Relaxed point defects in Ba2Bi2O5 (P21/c)

Each is one defect in a periodic cell, named by the atoms that it adds and removes. Nearby atoms may have rearranged, and its site needn't be the most stable one. Unless it was free, the lattice is the bulk crystal's, which may come from another functional.

F in place of one O atom (Ba12Bi12FO29, charge +1), relaxed in r2SCAN:
54
Lattice="1.0898 7.5428 -6.0699 8.5045 0 -6.0986 -6.3249 -7.5428 -6.0413" pbc="T T T"
Ba 5.216 3.181 -13.855
Bi 3.426 -0.914 -13.805
O 0.152 -3.1 -13.728
O 4.77 0.653 -13.636
Bi 1.488 -4.661 -13.535
Ba -0.248 -0.568 -13.472
O 4.478 -2.039 -12.364
O 2.169 0.045 -12.162
O -0.171 -5.472 -11.883
O -0.146 2.064 -11.919
Bi 2.874 -2.875 -10.78
Ba 4.633 0.54 -10.792
Ba -2.776 0.553 -10.795
Bi 2.877 4.638 -10.799
O 4.209 -4.455 -10.655
O 7.018 6.936 -10.651
O -0.406 -0.623 -10.638
O 4.229 3.092 -10.571
Bi 0.937 0.945 -10.491
Ba 6.583 4.361 -10.51
Ba -0.873 -3.153 -10.444
Bi 0.823 -6.48 -10.336
O 3.951 5.808 -9.368
O 3.955 -1.798 -9.321
O -3.462 -1.728 -9.329
O 1.591 -3.918 -9.184
O 1.683 3.925 -9.022
O 6.728 1.726 -8.88
O -0.683 1.798 -8.891
O -0.679 -5.807 -8.845
Bi 2.448 6.478 -7.876
Ba 4.146 3.151 -7.766
Ba -3.312 -4.363 -7.701
Bi 2.334 -0.947 -7.721
O -3.747 -6.937 -7.56
O -0.959 -3.092 -7.639
O 3.676 0.622 -7.573
O -0.938 4.455 -7.561
Bi 0.394 -4.638 -7.412
Ba 6.045 -0.554 -7.419
Ba -1.366 -0.541 -7.422
Bi 0.398 2.876 -7.434
O 3.417 -2.066 -6.293
O 3.443 5.471 -6.328
F 1.094 7.542 -6.071
O 1.1 -0.051 -6.047
O -1.208 2.038 -5.849
Ba 3.518 0.565 -4.74
Bi 1.783 4.657 -4.678
O -1.503 -0.653 -4.578
O 3.123 3.099 -4.485
Ba -1.946 -3.181 -4.36
Bi -0.155 0.911 -4.409
O 0.546 3.768 -3.038

F in place of one O atom (Ba12Bi12FO29, charge -1), loosely relaxed in r2SCAN:
54
Lattice="1.0898 7.5428 -6.0699 8.5045 0 -6.0986 -6.3249 -7.5428 -6.0413" pbc="T T T"
O 2.747 -3.78 -15.095
Bi 3.43 -0.9 -13.799
Ba 5.151 3.287 -13.832
O 0.123 -3.132 -13.556
O 4.746 0.709 -13.632
Bi 1.459 -4.736 -13.458
Ba -0.3 -0.538 -13.533
O 4.546 -2.01 -12.393
O 2.191 -0.051 -12.149
O -0.253 2.108 -12.066
Bi 2.846 -2.843 -10.782
O -0.476 -0.61 -10.779
Ba -2.795 0.596 -10.807
Ba 4.585 0.536 -10.743
Bi 2.877 4.675 -10.727
O 4.191 -4.425 -10.642
O 4.224 3.104 -10.609
Ba -0.85 -3.157 -10.488
Bi 0.924 0.915 -10.491
O 7.066 6.884 -10.495
Bi 0.926 -6.567 -10.424
Ba 6.626 4.32 -10.336
O 3.964 -1.795 -9.335
O -3.435 -1.743 -9.347
O 3.996 5.802 -9.332
O 1.58 -3.874 -9.248
O 1.657 3.813 -9.182
O -0.711 -5.767 -8.906
O -0.759 1.762 -8.916
O 6.683 1.755 -8.878
Bi 2.159 -0.869 -7.875
Ba -3.298 -4.344 -7.746
O -0.945 -3.033 -7.694
Ba 4.09 3.151 -7.733
O -0.921 4.433 -7.733
Bi 2.287 6.624 -7.736
O -3.783 -6.891 -7.557
O 3.671 0.603 -7.552
Bi 0.349 2.823 -7.476
Bi 0.32 -4.653 -7.433
Ba 6.022 -0.602 -7.38
Ba -1.408 -0.518 -7.446
O 3.348 5.473 -6.322
F 4.138 -2.063 -6.094
O 8.48 0.005 -6.115
O 1.031 0.137 -6.101
O 6.113 1.97 -5.863
O -1.197 2.151 -5.846
Ba 3.569 0.532 -4.792
O -1.532 -0.614 -4.655
Bi 1.773 4.671 -4.687
O 3.111 3.084 -4.577
Ba -1.969 -3.191 -4.418
Bi -0.163 0.933 -4.434

F in place of one O atom (Ba12Bi12FO29, atomic moments summing to 0.7 μB), loosely relaxed in r2SCAN:
54
Lattice="1.0898 7.5428 -6.0699 8.5045 0 -6.0986 -6.3249 -7.5428 -6.0413" pbc="T T T"
Ba 5.198 3.279 -13.804
O 0.115 -3.096 -13.687
Bi 3.221 -1.231 -13.747
F 4.735 0.724 -13.622
Bi 1.472 -4.657 -13.492
Ba -0.322 -0.552 -13.495
O -2.887 -1.991 -12.34
O 4.703 -1.842 -12.338
O -5.234 -0.017 -12.098
O 2.204 -0.007 -12.129
O -0.136 2.058 -11.925
Ba 4.633 0.542 -10.767
Ba -2.793 0.566 -10.768
Bi 2.858 4.688 -10.751
Bi 2.895 -2.827 -10.726
O -0.427 -0.647 -10.693
O 7.002 6.896 -10.655
O 4.221 -4.424 -10.619
O 4.192 3.105 -10.622
Bi 0.95 -6.627 -10.457
Ba -0.817 -3.202 -10.459
Bi 0.917 0.915 -10.487
Ba 6.551 4.353 -10.464
O 4.025 -1.763 -9.267
O -3.509 -1.717 -9.252
O 3.956 5.8 -9.33
O 9.031 3.83 -9.162
O 1.662 -3.769 -9.12
O 1.627 3.764 -9.072
O -0.721 -5.777 -8.884
O -0.713 1.719 -8.876
O 6.718 1.774 -8.913
Ba 4.094 3.212 -7.757
Ba -3.291 -4.314 -7.73
Bi 2.31 -0.895 -7.71
Bi 2.323 6.636 -7.729
O -3.765 -6.854 -7.558
O -0.912 -3.097 -7.627
O 3.658 0.675 -7.56
O -0.951 4.438 -7.589
Bi 0.39 -4.705 -7.45
Ba -1.442 -0.594 -7.355
Ba 6.036 -0.542 -7.432
Bi 0.368 2.834 -7.439
O 3.385 -2.02 -6.278
O 1.066 0.013 -6.079
O -1.314 2.005 -5.856
O 6.18 2.043 -5.885
Ba 3.551 0.586 -4.72
Bi 1.793 4.715 -4.706
O -1.468 -0.65 -4.51
O 3.14 3.14 -4.516
Ba -1.938 -3.183 -4.35
Bi -0.182 0.966 -4.402

One O vacancy (Ba12Bi12O29, charge +2), loosely relaxed in r2SCAN:
53
Lattice="1.0898 7.5428 -6.0699 8.5045 0 -6.0986 -6.3249 -7.5428 -6.0413" pbc="T T T"
Bi 3.317 -0.912 -13.785
Ba 5.183 3.182 -13.846
O 4.656 0.66 -13.695
Bi 1.467 -4.651 -13.494
Ba -0.326 -0.562 -13.437
O -2.989 -1.97 -12.336
O 4.425 -2.002 -12.345
O 2.139 -7.379 -12.201
O 2.128 0.013 -12.141
O -0.153 -5.44 -11.922
O -0.158 2.055 -11.902
Ba 4.614 0.607 -10.873
Bi 2.797 -2.826 -10.774
Ba -2.814 0.626 -10.802
Bi 2.847 4.661 -10.723
O 7.038 6.947 -10.661
O -0.457 -0.627 -10.613
Bi 0.952 -6.557 -10.501
O 4.168 -4.353 -10.534
O 4.173 3.107 -10.482
Ba 6.492 4.422 -10.463
Ba -0.878 -3.158 -10.4
Bi 0.897 0.94 -10.449
O -3.511 -1.784 -9.275
O 3.806 -1.557 -9.344
O 3.9 5.849 -9.34
O 1.583 3.779 -9.112
O -0.726 -5.707 -8.903
O 1.663 -3.415 -8.912
O 6.781 1.643 -8.892
O -0.727 1.752 -8.868
Ba -3.366 -4.309 -7.761
Bi 2.379 -1.08 -7.798
Bi 2.293 6.682 -7.757
Ba 4.032 3.194 -7.667
O 6.424 4.425 -7.715
O -0.996 4.501 -7.716
O -3.76 -6.848 -7.581
O -1.02 -3.08 -7.52
Ba -1.526 -0.558 -7.518
Bi 0.328 2.941 -7.491
Bi 0.323 -4.655 -7.4
Ba 5.994 -0.534 -7.389
O 3.518 0.63 -7.352
O 3.42 -2.102 -6.298
O -1.358 2.129 -5.844
O -1.427 -0.58 -4.744
Bi 1.759 4.711 -4.732
Ba 3.616 0.63 -4.59
O 3.108 3.146 -4.63
Ba -1.94 -3.128 -4.464
Bi -0.297 1.146 -4.335
O 0.434 3.467 -3.246

One Ba vacancy (Ba11Bi12O30, charge -2), loosely relaxed in r2SCAN:
53
Lattice="1.0898 7.5428 -6.0699 8.5045 0 -6.0986 -6.3249 -7.5428 -6.0413" pbc="T T T"
Ba 5.231 3.117 -13.997
Bi 3.353 -0.889 -13.789
O 0.167 -3.007 -13.702
Bi 1.453 -4.662 -13.556
O 4.711 0.652 -13.527
Ba -0.491 -0.546 -13.136
O 4.382 -2.022 -12.35
O -2.85 -1.948 -12.363
O 2.135 -0.023 -12.143
O -0.116 -5.39 -11.871
O -0.091 1.976 -11.869
O 7.105 6.882 -10.898
Bi 2.839 -2.839 -10.769
Ba 4.64 0.555 -10.836
Bi 2.895 4.652 -10.782
Bi -4.449 -2.791 -10.66
Bi 1.055 -6.651 -10.636
O 4.255 -4.326 -10.636
O 4.195 3.056 -10.611
Ba 6.541 4.372 -10.494
Bi 0.964 0.937 -10.373
Ba -0.826 -3.248 -10.319
O -0.231 -0.75 -10.338
O 4.022 5.695 -9.37
O 3.864 -1.655 -9.337
O 1.646 -3.843 -9.073
O -3.383 -1.958 -9.076
O 1.655 3.767 -9.094
O -0.622 -5.918 -8.864
O 6.587 1.849 -8.912
O -0.55 1.791 -8.805
O -3.757 -6.863 -8.024
Bi 2.337 6.651 -7.765
Bi 2.305 -0.926 -7.675
Ba -1.452 -0.55 -7.714
Ba 4.142 3.228 -7.732
O -0.953 4.468 -7.663
Ba 5.962 -0.545 -7.557
Ba -3.392 -4.382 -7.541
O -0.958 -3.203 -7.519
O 3.609 0.684 -7.509
Bi 0.414 -4.794 -7.419
Bi 0.432 2.954 -7.382
O 8.343 0.287 -6.517
O 3.428 -2.099 -6.325
O 1.106 -0.036 -5.964
O -1.246 2.042 -5.886
O -1.536 -0.674 -4.557
Ba 3.612 0.559 -4.595
O 3.143 3.117 -4.63
Ba -1.876 -3.247 -4.436
Bi -0.186 0.91 -4.445
O 0.52 3.713 -3.155

One Bi vacancy (Ba12Bi11O30, charge -3), loosely relaxed in r2SCAN:
53
Lattice="1.0898 7.5428 -6.0699 8.5045 0 -6.0986 -6.3249 -7.5428 -6.0413" pbc="T T T"
O 4.749 0.821 -14.181
Bi 3.537 -0.845 -13.866
O 0.125 -3.078 -13.675
Ba -0.289 -0.581 -13.451
Bi 1.464 -4.638 -13.446
O 4.891 -1.578 -12.485
O -2.883 -1.972 -12.338
O 2.233 0.229 -12.329
O -0.166 -5.493 -11.881
O -0.148 1.948 -11.858
Ba 4.647 0.492 -10.77
Ba -2.701 0.571 -10.756
Bi 2.862 4.654 -10.755
O -0.28 -0.722 -10.665
O 6.995 6.849 -10.683
Ba 6.483 4.255 -10.609
Bi 1.018 0.885 -10.493
Bi 0.91 -6.587 -10.43
Ba -0.829 -3.224 -10.354
O 4.143 3.04 -10.436
O 1.349 -4.136 -9.268
O -3.387 -1.859 -9.319
O 3.956 5.742 -9.323
O 4.049 -1.417 -9.074
O 1.581 3.81 -9.004
O -0.587 1.659 -8.885
O -0.769 -5.92 -8.805
O 6.692 1.795 -8.818
Ba 3.837 -4.087 -8.549
O -3.738 -6.873 -7.668
Bi 2.426 -0.905 -7.734
Ba 4.09 3.228 -7.681
Bi 2.314 6.645 -7.709
O -1.062 4.376 -7.563
Ba -3.422 -4.266 -7.479
O -0.972 -3.136 -7.518
Bi 0.386 -4.758 -7.439
Ba 6.007 -0.55 -7.427
Ba -1.347 -0.539 -7.367
Bi 0.334 2.861 -7.422
O 3.592 0.743 -7.261
O 3.348 -2.164 -6.281
O -6.289 -7.476 -6.05
O 1.062 -0.198 -5.829
O -1.241 1.896 -5.792
O -4.013 -4.505 -4.918
O 3.119 3.075 -4.68
Bi 1.785 4.647 -4.677
Ba 3.537 0.551 -4.574
Ba -1.906 -3.196 -4.445
O -1.482 -0.666 -4.335
Bi -0.121 0.89 -4.324
O 0.554 3.752 -3.038

One Bi vacancy (Ba12Bi11O30, charge -2, atomic moments summing to 0.9 μB), loosely relaxed in r2SCAN:
53
Lattice="1.0898 7.5428 -6.0699 8.5045 0 -6.0986 -6.3249 -7.5428 -6.0413" pbc="T T T"
Ba 4.957 3.396 -14.461
O 4.715 0.769 -14.135
Bi 3.508 -0.89 -13.822
O 0.15 -3.097 -13.744
Bi 1.503 -4.633 -13.434
Ba -0.299 -0.59 -13.445
O 4.859 -1.652 -12.457
O -2.885 -1.931 -12.345
O 2.209 0.217 -12.301
O -0.111 -5.459 -11.886
O -0.185 1.991 -11.86
Ba 4.61 0.477 -10.771
O -0.328 -0.696 -10.658
Ba -2.751 0.518 -10.744
Bi 2.862 4.631 -10.731
O 6.991 6.872 -10.691
Ba 6.497 4.284 -10.576
Bi 0.959 0.914 -10.481
Bi 0.918 -6.574 -10.407
Ba -0.773 -3.214 -10.352
O 4.157 3.039 -10.401
O 1.398 -4.185 -9.257
O -3.416 -1.866 -9.312
O 3.928 5.764 -9.313
O 4.012 -1.471 -9.071
O 1.576 3.813 -9.002
O -0.647 1.688 -8.902
O -0.771 -5.919 -8.798
O 6.803 1.728 -8.814
O -3.737 -6.852 -7.696
Bi 2.452 -0.904 -7.704
Bi 2.317 6.669 -7.733
O -0.939 -3.121 -7.567
Ba 4.09 3.243 -7.642
O -1.063 4.392 -7.601
Ba -3.358 -4.275 -7.55
Bi 0.382 -4.766 -7.426
Ba -1.393 -0.543 -7.372
Ba 6.038 -0.545 -7.387
Bi 0.313 2.862 -7.429
O 3.648 0.732 -7.286
O 3.35 -2.179 -6.262
O -6.271 -7.434 -6.054
O 1.072 -0.097 -5.936
O -1.281 1.939 -5.793
O -4.061 -4.512 -4.891
O 3.176 3.104 -4.739
Bi 1.801 4.639 -4.709
Ba 3.54 0.563 -4.584
Ba -1.933 -3.151 -4.419
O -1.486 -0.652 -4.383
Bi -0.161 0.933 -4.334
O 0.591 3.62 -3.115

One interstitial O atom (Ba12Bi12O31, charge -2), loosely relaxed in r2SCAN:
55
Lattice="1.0898 7.5428 -6.0699 8.5045 0 -6.0986 -6.3249 -7.5428 -6.0413" pbc="T T T"
O 4.801 0.657 -14.118
Bi 3.466 -0.888 -13.849
O 0.186 -3.157 -13.663
Ba 5.291 3.107 -13.684
Ba -0.293 -0.563 -13.628
Bi 1.525 -4.758 -13.477
O 2.128 0.476 -12.602
O -2.907 -2.038 -12.333
O 4.659 -1.69 -12.318
O -0.184 2.258 -12.134
O -0.446 -0.55 -10.978
Bi 2.959 -2.876 -10.735
Ba -2.793 0.565 -10.748
Bi 1.005 0.92 -10.662
Bi 2.99 4.587 -10.72
Ba -0.787 -3.13 -10.496
Ba 4.63 0.408 -10.5
O 4.276 2.974 -10.515
O 7.069 6.863 -10.547
Bi 0.951 -6.549 -10.404
Ba 6.624 4.277 -10.427
O 2.27 -0.723 -9.929
O 1.713 -4.087 -9.381
O -3.441 -1.897 -9.301
O 4.032 5.715 -9.279
O 4.261 -2.244 -9.135
O -0.684 -5.756 -8.95
O 1.737 3.75 -8.981
O 6.752 1.636 -8.827
O -0.73 1.731 -8.821
O -0.866 -3 -7.855
O -3.738 -6.899 -7.698
Bi 2.428 -1.125 -7.704
Ba 4.149 3.118 -7.668
Bi 2.34 6.592 -7.735
Ba -3.247 -4.316 -7.642
O 3.753 0.495 -7.585
Bi 0.371 -4.676 -7.454
Bi 0.478 2.699 -7.403
O -0.8 4.347 -7.401
Ba 6.117 -0.688 -7.278
Ba -1.404 -0.576 -7.324
O -6.286 -7.505 -6.08
O 3.631 -2.147 -6.08
O 1.107 0.06 -6.109
O 6.175 1.991 -5.863
O -1.234 1.947 -5.779
O -4.134 -4.465 -4.93
Ba 3.575 0.507 -4.713
O 3.194 3.053 -4.734
Bi 1.811 4.596 -4.714
O -1.427 -0.749 -4.503
Bi -0.111 0.859 -4.369
Ba -1.878 -3.282 -4.225
O 0.58 3.574 -3.094

One interstitial O atom (Ba12Bi12O31, charge -1, atomic moments summing to 0.9 μB), loosely relaxed in r2SCAN:
55
Lattice="1.0898 7.5428 -6.0699 8.5045 0 -6.0986 -6.3249 -7.5428 -6.0413" pbc="T T T"
O 4.815 0.664 -14.083
Bi 3.452 -0.864 -13.857
O 0.199 -3.166 -13.653
Ba -0.31 -0.588 -13.654
Ba 5.303 3.12 -13.612
Bi 1.53 -4.775 -13.461
O 2.084 0.515 -12.62
O -2.925 -2.031 -12.317
O 4.562 -1.707 -12.282
O -0.14 2.286 -12.064
O -0.48 -0.551 -11.006
Bi 3.014 -2.865 -10.694
Ba -2.829 0.551 -10.73
Bi 0.96 0.9 -10.689
Bi 2.99 4.59 -10.726
O 4.308 2.997 -10.562
Ba -0.803 -3.137 -10.498
Ba 4.657 0.443 -10.493
O 7.062 6.859 -10.542
Bi 0.941 -6.562 -10.414
Ba 6.647 4.285 -10.4
O 2.26 -0.715 -10.014
O 1.709 -4.062 -9.377
O -3.476 -1.883 -9.276
O 4.017 5.703 -9.265
O 4.279 -2.235 -9.115
O 1.749 3.656 -9.043
O -0.699 -5.748 -8.936
O -0.62 1.652 -8.861
O 6.767 1.625 -8.828
O -0.874 -3.018 -7.836
O -3.745 -6.901 -7.69
Ba -3.252 -4.325 -7.65
Bi 2.408 -1.095 -7.665
Ba 4.152 3.124 -7.666
Bi 2.332 6.594 -7.728
O 3.746 0.507 -7.626
Bi 0.403 -4.672 -7.48
O -0.783 4.315 -7.453
Bi 0.517 2.681 -7.409
Ba 6.107 -0.703 -7.272
Ba -1.402 -0.586 -7.31
O -6.298 -7.493 -6.075
O 3.617 -2.1 -6.088
O 1.13 0.055 -6.116
O 6.161 1.977 -5.867
O -1.212 1.948 -5.8
O -4.136 -4.452 -4.979
Ba 3.572 0.529 -4.701
O 3.19 3.068 -4.725
Bi 1.796 4.595 -4.705
O -1.426 -0.738 -4.522
Bi -0.11 0.869 -4.363
Ba -1.859 -3.258 -4.203
O 0.585 3.546 -3.085

One interstitial Ba atom (Ba13Bi12O30, charge +2), loosely relaxed in r2SCAN:
55
Lattice="1.0898 7.5428 -6.0699 8.5045 0 -6.0986 -6.3249 -7.5428 -6.0413" pbc="T T T"
O 3.202 -0.018 -18.117
O 2.681 -3.513 -14.907
Ba 5.446 3.293 -14.172
O 4.562 0.694 -14.073
Bi 3.425 -1.175 -14.017
O -0.018 -3.144 -13.549
Ba -0.263 -0.491 -13.528
Bi 1.361 -4.695 -13.368
O 4.686 -1.91 -12.504
Ba 3.155 1.752 -12.278
O 0.516 2.087 -11.82
O 2.32 -0.37 -11.522
Bi 2.958 -2.738 -11.016
O -0.681 -0.564 -10.855
Ba -1.123 -3.084 -10.779
Ba -2.988 0.604 -10.751
Bi 2.908 4.719 -10.624
Bi 0.85 -6.491 -10.373
O 7.029 6.891 -10.38
O 4.19 3.027 -10.347
Ba 6.507 4.287 -10.336
Bi 0.786 0.71 -10.226
Ba 4.939 0.294 -10.094
O 1.326 -3.693 -9.69
O -3.683 -1.756 -9.438
O 3.917 -1.928 -9.302
O 3.974 5.839 -9.248
O 1.658 3.806 -9.024
O -0.815 -5.633 -8.891
O -0.838 1.846 -8.876
O 6.797 1.682 -8.837
O -1.309 -2.809 -8.063
Bi 0.226 -4.089 -7.908
Ba -3.43 -4.378 -7.794
Ba 3.973 3.118 -7.682
Bi 2.25 6.668 -7.704
Bi 2.359 -1.057 -7.635
O 3.727 0.498 -7.606
O -0.843 4.451 -7.578
O -3.739 -6.923 -7.457
Bi 0.397 2.814 -7.44
Ba -1.567 -0.404 -7.327
Ba 6.1 -0.685 -7.062
O 3.143 5.401 -6.288
O 3.492 -2.183 -6.225
O 1.165 -0.018 -6.051
O 6.018 1.916 -5.866
O -1.219 2.022 -5.796
Bi 1.557 4.631 -4.791
O -4.151 -4.358 -4.711
Ba 3.561 0.579 -4.693
O -1.304 -0.733 -4.556
O 2.873 3.045 -4.585
Ba -1.743 -3.298 -4.501
Bi -0.055 0.919 -4.408

One interstitial Ba atom (Ba13Bi12O30, charge +3, atomic moments summing to 0.9 μB), loosely relaxed in r2SCAN:
55
Lattice="1.0898 7.5428 -6.0699 8.5045 0 -6.0986 -6.3249 -7.5428 -6.0413" pbc="T T T"
O 2.719 -3.466 -14.898
Bi 3.362 -1.262 -14.12
O 4.505 0.685 -14.108
Ba 5.401 3.295 -14.06
O 0.012 -3.119 -13.521
Ba -0.306 -0.496 -13.51
Bi 1.383 -4.672 -13.323
O 4.577 -1.941 -12.52
Ba 3.045 1.498 -12.259
O 9.519 7.482 -12.096
O 0.463 2.033 -11.877
O 2.175 -0.649 -11.425
Bi 3.016 -2.653 -10.933
O 4.311 -4.343 -10.836
O -0.786 -0.531 -10.795
Ba -3.068 0.612 -10.758
Ba -1.093 -3.071 -10.749
Bi 2.918 4.686 -10.691
O 4.195 2.987 -10.506
Bi 0.866 -6.486 -10.378
O 7.045 6.906 -10.351
Ba 6.516 4.3 -10.31
Bi 0.655 0.757 -10.166
Ba 5.027 0.413 -10.017
O 1.409 -3.564 -9.667
O -3.667 -1.77 -9.453
O 4.063 -1.899 -9.29
O 3.977 5.765 -9.266
O 1.651 3.725 -9.094
O -0.735 -5.596 -8.893
O -0.865 1.843 -8.878
O 6.856 1.739 -8.825
O -1.25 -2.82 -7.965
Bi 0.301 -4.081 -7.869
Ba -3.391 -4.394 -7.797
Ba 3.987 3.163 -7.71
Bi 2.238 6.649 -7.736
Bi 2.377 -0.994 -7.645
O 3.749 0.554 -7.599
O -0.843 4.446 -7.614
O -3.766 -6.928 -7.507
Bi 0.403 2.823 -7.449
Ba -1.634 -0.401 -7.328
Ba 6.088 -0.705 -7.041
O 3.159 5.398 -6.308
O 3.5 -2.115 -6.224
O 1.17 0.004 -6.089
O 6.049 1.94 -5.873
O -1.208 2.038 -5.807
Bi 1.598 4.609 -4.834
Ba 3.57 0.569 -4.69
O -1.294 -0.7 -4.569
O 2.92 3.041 -4.591
Ba -1.754 -3.24 -4.462
Bi -0.019 0.934 -4.44

One interstitial Ba atom (Ba13Bi12O30, charge +1, atomic moments summing to 0.6 μB), loosely relaxed in r2SCAN:
55
Lattice="1.0898 7.5428 -6.0699 8.5045 0 -6.0986 -6.3249 -7.5428 -6.0413" pbc="T T T"
O 3.208 -0.016 -18.125
O 2.682 -3.516 -14.907
Ba 5.447 3.302 -14.15
O 4.595 0.688 -14.078
Bi 3.444 -1.172 -14.012
O 0.001 -3.139 -13.518
Ba -0.264 -0.475 -13.526
Bi 1.365 -4.706 -13.358
O 4.717 -1.899 -12.506
Ba 3.172 1.732 -12.257
O 0.467 2.04 -11.842
O 2.305 -0.396 -11.507
Bi 2.958 -2.746 -11.014
Ba -1.144 -3.108 -10.756
O -0.703 -0.586 -10.824
Ba -3.003 0.605 -10.745
Bi 2.92 4.778 -10.636
O 4.191 3.066 -10.366
O 7.051 6.884 -10.369
Bi 0.808 -6.451 -10.336
Ba 6.497 4.309 -10.309
Bi 0.776 0.695 -10.225
Ba 4.929 0.292 -10.071
O 1.329 -3.663 -9.723
O -3.673 -1.775 -9.437
O 3.917 -1.938 -9.296
O 4.056 5.845 -9.186
O 1.644 3.749 -9.068
O -0.944 -5.611 -9.014
O -0.852 1.839 -8.869
O 6.782 1.695 -8.836
O -1.278 -2.853 -8.036
Bi 0.275 -4.144 -7.908
Ba -3.405 -4.383 -7.821
Ba 3.978 3.135 -7.703
Bi 2.27 6.67 -7.712
Bi 2.345 -1.072 -7.624
O 3.721 0.514 -7.612
O -0.833 4.457 -7.598
Bi 0.405 2.814 -7.456
O -3.742 -6.907 -7.428
Ba -1.541 -0.435 -7.33
Ba 6.101 -0.679 -7.042
O 3.133 5.388 -6.286
O 3.562 -2.079 -6.179
O 1.148 -0.01 -6.053
O 6.012 1.919 -5.887
O -1.238 2.022 -5.799
Bi 1.534 4.642 -4.797
O -4.14 -4.361 -4.695
Ba 3.565 0.575 -4.709
O -1.321 -0.729 -4.554
O 2.826 3.038 -4.616
Ba -1.723 -3.313 -4.535
Bi -0.066 0.925 -4.414

One interstitial Bi atom (Ba12Bi13O30, charge +3), loosely relaxed in r2SCAN:
55
Lattice="1.0898 7.5428 -6.0699 8.5045 0 -6.0986 -6.3249 -7.5428 -6.0413" pbc="T T T"
O 3.238 -0.105 -18.009
Bi 3.312 -0.948 -13.813
Ba 5.093 3.244 -13.838
O 0.283 -3.079 -13.632
Ba -0.291 -0.514 -13.564
O 4.579 0.685 -13.649
Bi 1.63 -4.641 -13.416
O 4.386 -2.13 -12.429
O -2.811 -1.966 -12.404
O 2.078 -0.051 -12.186
O -0.275 2.021 -12.021
O 0.082 -5.434 -11.926
O 7.054 2.215 -11.821
Ba -2.835 0.606 -11.122
Ba 4.77 0.411 -10.919
Bi 2.788 -2.844 -10.817
O 3.984 -4.519 -10.616
Ba -0.778 -3.157 -10.554
O -0.476 -0.595 -10.556
Bi 0.847 0.978 -10.564
O 6.906 7.048 -10.482
Bi 1.003 -6.606 -10.431
Bi 3.011 3.834 -10.397
Ba 6.576 4.489 -10.358
O 4.661 2.761 -9.959
O 3.876 5.597 -9.468
O 4.058 -1.855 -9.419
O -3.428 -1.844 -9.352
O 1.51 -3.549 -9.046
O -0.723 1.904 -8.991
O -0.894 -5.347 -8.856
O 6.979 1.596 -8.753
O 1.916 3.775 -8.574
Bi 2.451 -0.906 -8.061
Ba -1.619 -0.397 -7.959
Bi 2.412 6.382 -7.963
O -3.819 -6.953 -7.895
Ba -3.263 -4.358 -7.923
O -1.015 4.448 -7.672
Bi 0.411 -4.606 -7.435
Ba 6.242 -0.579 -7.378
O 3.854 0.441 -7.358
Bi 0.255 2.835 -7.357
Ba 4.293 2.997 -7.392
O -0.681 -2.741 -6.959
O 0.808 0.153 -6.693
O 2.722 -2.222 -6.417
Bi 0.402 -1.495 -5.528
Bi 1.875 4.745 -4.88
O -1.366 -0.608 -4.677
Ba 3.457 0.505 -4.704
O 3.152 3.096 -4.735
Ba -2.222 -3.29 -4.366
Bi -0.166 1.423 -4.274
O 0.445 3.476 -3.34

O in place of one Ba atom (Ba11Bi12O31, charge -2), loosely relaxed in r2SCAN:
54
Lattice="1.0898 7.5428 -6.0699 8.5045 0 -6.0986 -6.3249 -7.5428 -6.0413" pbc="T T T"
Ba 5.212 3.106 -14
O 0.126 -2.975 -13.769
Bi 3.28 -0.841 -13.757
Bi 1.403 -4.647 -13.561
O 4.667 0.668 -13.498
Ba -0.512 -0.499 -13.236
O -2.897 -1.841 -12.356
O 4.288 -1.97 -12.299
O 2.031 0.093 -12.247
O -0.164 -5.329 -11.876
O -0.229 2.101 -11.881
Bi 2.878 4.666 -10.853
O 7.06 6.944 -10.893
Ba 4.514 0.556 -10.776
O 4.187 -4.335 -10.707
Bi 2.737 -2.857 -10.741
Bi -4.494 -2.791 -10.664
O 4.177 3.078 -10.698
Bi 1.007 -6.57 -10.607
O -0.558 -0.551 -10.506
Ba 6.508 4.417 -10.49
Ba -0.935 -3.211 -10.275
Bi 0.86 1.213 -10.324
O 0.481 -1.081 -9.475
O 1.516 3.478 -9.375
O 3.852 -1.76 -9.301
O 3.899 5.666 -9.328
O 1.626 -4.043 -9.135
O -3.357 -2.111 -9.076
O -0.693 -5.897 -8.865
O 6.544 1.851 -8.91
O -0.664 1.791 -8.787
O -3.817 -6.834 -8.092
Bi 2.283 6.705 -7.755
Bi 2.298 -0.948 -7.676
O 3.577 0.696 -7.667
Ba 4.087 3.263 -7.702
O -0.937 4.515 -7.729
Ba -1.495 -0.572 -7.616
O -1.021 -3.196 -7.532
Ba 5.94 -0.512 -7.502
Bi 0.347 -4.78 -7.406
Ba -3.468 -4.387 -7.405
Bi 0.392 2.955 -7.381
O 8.317 0.4 -6.531
O 3.466 -2.029 -6.225
O 1.058 0.14 -6.073
O -1.223 2.175 -5.899
O 3.079 3.126 -4.935
O -1.61 -0.574 -4.669
Ba 3.552 0.598 -4.626
Bi -0.218 0.978 -4.459
Ba -1.995 -3.105 -4.424
O 0.497 3.592 -3.241
